Relaxed surfaces of UTh2Sm2O10 (R-3m)

Miller indices refer to the conventional cell with roughly a = 3.9 Å, c = 47.4 Å. A slab's termination, or an adsorbate's site, needn't be the most stable one. Unless it was free, the lattice is the bulk crystal's, which may come from another functional.

A (01-15) slab (40 O, 8 Sm, 8 Th and 4 U atoms), relaxed in r2SCAN:
60
Lattice="3.9168 0 0 1.9584 16.7102 0 0 0 26.9624" pbc="T T F"
O 1.958 5.548 7.889
O 3.917 15.138 7.871
O 3.917 2.073 7.964
O 3.917 8.942 7.961
O 1.958 12.628 7.982
Sm 1.958 1.105 8.675
Th 3.917 4.369 8.661
Th 1.958 7.781 8.703
U 1.958 14.397 8.743
Sm 3.917 11.044 8.843
O 1.958 16.221 9.376
O 1.958 3.275 9.485
O 3.917 6.651 9.505
O 1.958 10.162 9.608
O 3.917 13.439 9.679
O 1.958 0.881 10.987
O 3.917 4.371 11.034
O 1.958 14.143 11.047
O 1.958 7.778 11.06
O 3.917 11.371 11.26
Th 1.958 3.203 11.844
Th 3.917 6.639 11.899
Sm 1.958 9.927 11.942
U 3.917 13.261 11.9
Sm 1.958 16.616 11.854
O 3.917 15.131 12.533
O 3.917 2.082 12.644
O 1.958 5.487 12.681
O 3.917 8.934 12.767
O 1.958 12.351 12.787
O 3.917 13.036 14.176
O 1.958 16.453 14.196
O 1.958 3.19 14.282
O 3.917 6.595 14.319
O 1.958 10.256 14.43
Sm 3.917 15.46 15.02
Th 3.917 2.038 15.064
Th 1.958 5.474 15.118
Sm 3.917 8.771 15.108
U 1.958 12.126 15.062
O 1.958 14.016 15.703
O 1.958 0.899 15.903
O 3.917 4.306 15.929
O 3.917 11.244 15.915
O 1.958 7.796 15.975
O 1.958 11.948 17.284
O 3.917 15.226 17.354
O 3.917 2.026 17.457
O 1.958 5.403 17.477
O 3.917 9.167 17.587
Sm 1.958 14.343 18.119
U 3.917 10.991 18.219
Th 1.958 0.896 18.26
Th 3.917 4.308 18.302
Sm 1.958 7.572 18.287
O 3.917 6.604 18.998
O 3.917 12.76 18.981
O 1.958 16.445 19.002
O 1.958 3.129 19.073
O 1.958 10.249 19.092

A (0001) slab (10 O, 2 Sm, 2 Th and 1 U atoms), relaxed in r2SCAN:
15
Lattice="3.9168 0 0 -1.9584 3.392 0 0 0 29.7306" pbc="T T F"
O 0 0 7.876
Th 1.958 1.131 8.662
O 0 2.261 9.464
O 1.958 1.131 11.103
Sm 0 2.261 11.736
O 0 0 12.911
O 0 2.261 14.335
U 0 0 14.865
O 1.958 1.131 15.396
O 0 0 16.819
Sm 1.958 1.131 17.995
O 0 2.261 18.628
O 1.958 1.131 20.267
Th 0 2.261 21.069
O 0 0 21.854
